Relaxed structures from a DFT study of Mn at the (11-22)[1-100] symmetric tilt grain boundary in hcp Ru

They can include metastable forms and reference structures, such as a clean host or a free molecule. Learned potentials proposed many of the starting structures, and made any amorphous part.

A bicrystal and its third vector (MnRu175, net moment 2.1 μB), relaxed in r2SCAN:
176
Lattice="9.3673 5.0477 0 0 10.0955 0 0 0 25.3764" pbc="T T T"
Ru 0.764 2.329 0
Ru 1.581 4.853 0
Ru 6.264 4.853 0
Ru 0.764 7.376 0
Ru 5.447 7.376 0
Ru 1.581 9.901 0
Ru 6.264 9.9 0
Ru 5.448 12.424 0
Ru 3.112 3.064 1.248
Ru 8.6 5.588 1.249
Ru 3.111 8.112 1.249
Ru 7.796 8.112 1.249
Ru 3.916 10.635 1.249
Ru 8.6 10.635 1.249
Ru 7.795 13.159 1.249
Ru 3.916 5.589 1.25
Ru 1.581 1.249 2.324
Ru 0.762 3.773 2.323
Ru 5.446 3.773 2.324
Ru 1.581 6.297 2.322
Ru 6.266 6.296 2.322
Ru 0.762 8.82 2.324
Ru 5.446 8.821 2.324
Ru 6.265 11.345 2.323
Ru 3.12 4.496 3.506
Ru 7.803 4.497 3.506
Ru 3.908 7.019 3.506
Ru 8.592 7.02 3.506
Ru 3.119 9.544 3.506
Ru 7.802 9.543 3.506
Ru 3.908 12.067 3.505
Ru 8.591 12.067 3.505
Ru 1.562 2.692 4.621
Ru 0.783 5.217 4.622
Ru 5.466 5.217 4.622
Ru 1.563 7.741 4.623
Ru 6.245 7.741 4.623
Ru 0.782 10.264 4.622
Ru 5.466 10.263 4.624
Ru 6.246 12.788 4.621
Ru 3.906 3.429 5.786
Ru 3.122 5.956 5.784
Ru 7.805 5.955 5.785
Ru 3.907 8.479 5.783
Ru 8.59 8.479 5.785
Ru 3.123 11.003 5.785
Ru 7.805 11.002 5.784
Ru 8.59 13.525 5.784
Ru 0.78 1.615 6.906
Ru 1.565 4.141 6.905
Ru 6.247 4.139 6.908
Ru 0.78 6.665 6.904
Ru 5.464 6.66 6.908
Ru 1.564 9.189 6.903
Ru 6.248 9.186 6.905
Ru 5.464 11.713 6.904
Ru 3.124 2.356 8.066
Ru 3.905 4.878 8.066
Ru 8.587 4.876 8.067
Ru 3.124 7.4 8.068
Ru 7.809 7.403 8.068
Ru 3.904 9.926 8.075
Ru 8.59 9.924 8.067
Ru 7.807 12.45 8.066
Ru 0.78 3.076 9.184
Ru 5.463 3.073 9.192
Ru 1.565 5.598 9.183
Ru 6.251 5.598 9.183
Ru 0.78 8.117 9.183
Ru 5.461 8.12 9.185
Ru 1.568 10.647 9.184
Ru 6.249 10.647 9.182
Ru 3.106 3.802 10.372
Ru 3.923 6.308 10.373
Ru 8.614 6.325 10.367
Ru 3.107 8.839 10.364
Ru 7.79 8.847 10.366
Ru 3.923 11.361 10.354
Ru 8.604 11.37 10.371
Ru 7.79 13.897 10.367
Ru 1.556 1.977 11.447
Ru 0.775 4.507 11.44
Ru 5.459 4.511 11.437
Ru 1.573 7.033 11.437
Ru 6.26 7.033 11.437
Ru 0.771 9.552 11.439
Ru 5.453 9.553 11.44
Ru 6.269 12.075 11.437
Mn 3.933 2.669 12.689
Ru 7.797 5.242 12.689
Ru 3.111 5.257 12.689
Ru 3.919 7.765 12.69
Ru 8.602 7.771 12.69
Ru 3.104 10.279 12.689
Ru 7.793 10.289 12.69
Ru 8.613 12.814 12.69
Ru 1.559 1.979 13.93
Ru 0.775 4.507 13.937
Ru 5.459 4.511 13.94
Ru 1.575 7.034 13.94
Ru 6.263 7.035 13.94
Ru 0.771 9.552 13.938
Ru 5.453 9.553 13.937
Ru 6.27 12.076 13.941
Ru 3.106 3.803 15.007
Ru 3.924 6.307 15.004
Ru 8.615 6.324 15.011
Ru 3.106 8.838 15.015
Ru 7.79 8.847 15.014
Ru 3.924 11.36 15.023
Ru 8.604 11.369 15.006
Ru 7.79 13.896 15.013
Ru 0.779 3.076 16.194
Ru 5.462 3.073 16.186
Ru 1.566 5.598 16.194
Ru 6.251 5.599 16.194
Ru 0.779 8.116 16.195
Ru 5.46 8.12 16.193
Ru 1.569 10.647 16.194
Ru 6.249 10.647 16.195
Ru 3.123 2.357 17.31
Ru 3.906 4.879 17.311
Ru 8.588 4.878 17.31
Ru 3.124 7.401 17.308
Ru 7.809 7.403 17.308
Ru 3.905 9.927 17.301
Ru 8.591 9.925 17.31
Ru 7.807 12.45 17.31
Ru 0.78 1.616 18.473
Ru 1.565 4.143 18.473
Ru 6.248 4.141 18.469
Ru 0.78 6.666 18.474
Ru 5.464 6.661 18.47
Ru 1.564 9.191 18.474
Ru 6.248 9.188 18.472
Ru 5.464 11.714 18.475
Ru 3.906 3.429 19.59
Ru 3.122 5.955 19.593
Ru 7.806 5.954 19.592
Ru 3.907 8.48 19.593
Ru 8.591 8.478 19.591
Ru 3.123 11.003 19.592
Ru 7.806 11.001 19.593
Ru 8.591 13.525 19.592
Ru 1.563 2.692 20.757
Ru 0.782 5.216 20.756
Ru 5.465 5.216 20.755
Ru 1.564 7.741 20.755
Ru 6.247 7.741 20.755
Ru 0.781 10.263 20.756
Ru 5.466 10.262 20.754
Ru 6.247 12.788 20.756
Ru 3.12 4.497 21.871
Ru 7.804 4.498 21.87
Ru 3.909 7.02 21.871
Ru 8.593 7.021 21.871
Ru 3.121 9.545 21.871
Ru 7.803 9.545 21.871
Ru 3.91 12.068 21.871
Ru 8.592 12.068 21.871
Ru 1.582 1.25 23.052
Ru 0.763 3.774 23.053
Ru 5.446 3.773 23.053
Ru 1.583 6.298 23.054
Ru 6.266 6.298 23.053
Ru 0.762 8.822 23.053
Ru 5.446 8.822 23.053
Ru 6.266 11.347 23.052
Ru 3.112 3.064 24.128
Ru 3.916 5.589 24.126
Ru 8.6 5.588 24.127
Ru 3.111 8.112 24.128
Ru 7.796 8.112 24.128
Ru 3.916 10.635 24.127
Ru 8.6 10.635 24.127
Ru 7.795 13.159 24.128

A bicrystal and its third vector (MnRu43, net moment 2.1 μB), relaxed in r2SCAN:
44
Lattice="4.6836 0 0 0 5.0477 0.0004 -0.0001 0.002 25.3714" pbc="T T T"
Ru 0.764 2.333 0.001
Ru 1.578 4.857 0
Ru 3.109 3.066 1.248
Ru 3.915 0.541 1.25
Ru 1.579 1.252 2.324
Ru 0.762 3.775 2.325
Ru 3.907 1.972 3.505
Ru 3.118 4.498 3.507
Ru 0.78 0.168 4.624
Ru 1.561 2.694 4.623
Ru 3.121 0.909 5.782
Ru 3.905 3.43 5.784
Ru 0.778 1.618 6.906
Ru 1.561 4.144 6.907
Ru 3.123 2.355 8.066
Ru 3.905 4.878 8.072
Ru 1.563 0.552 9.179
Ru 0.778 3.068 9.19
Ru 3.924 1.26 10.367
Ru 3.11 3.801 10.366
Ru 1.568 1.979 11.438
Ru 0.775 4.505 11.435
Ru 3.125 0.201 12.686
Mn 3.928 2.679 12.686
Ru 1.57 1.986 13.934
Ru 0.776 4.512 13.937
Ru 3.926 1.265 15.005
Ru 3.112 3.807 15.007
Ru 1.565 0.558 16.193
Ru 0.779 3.074 16.182
Ru 3.124 2.361 17.306
Ru 3.906 4.884 17.301
Ru 0.779 1.623 18.467
Ru 1.562 4.15 18.464
Ru 3.122 0.914 19.59
Ru 3.906 3.435 19.588
Ru 0.781 0.174 20.748
Ru 1.562 2.699 20.749
Ru 3.907 1.977 21.867
Ru 3.119 4.503 21.865
Ru 1.58 1.256 23.048
Ru 0.762 3.78 23.047
Ru 3.915 0.546 24.122
Ru 3.109 3.07 24.124
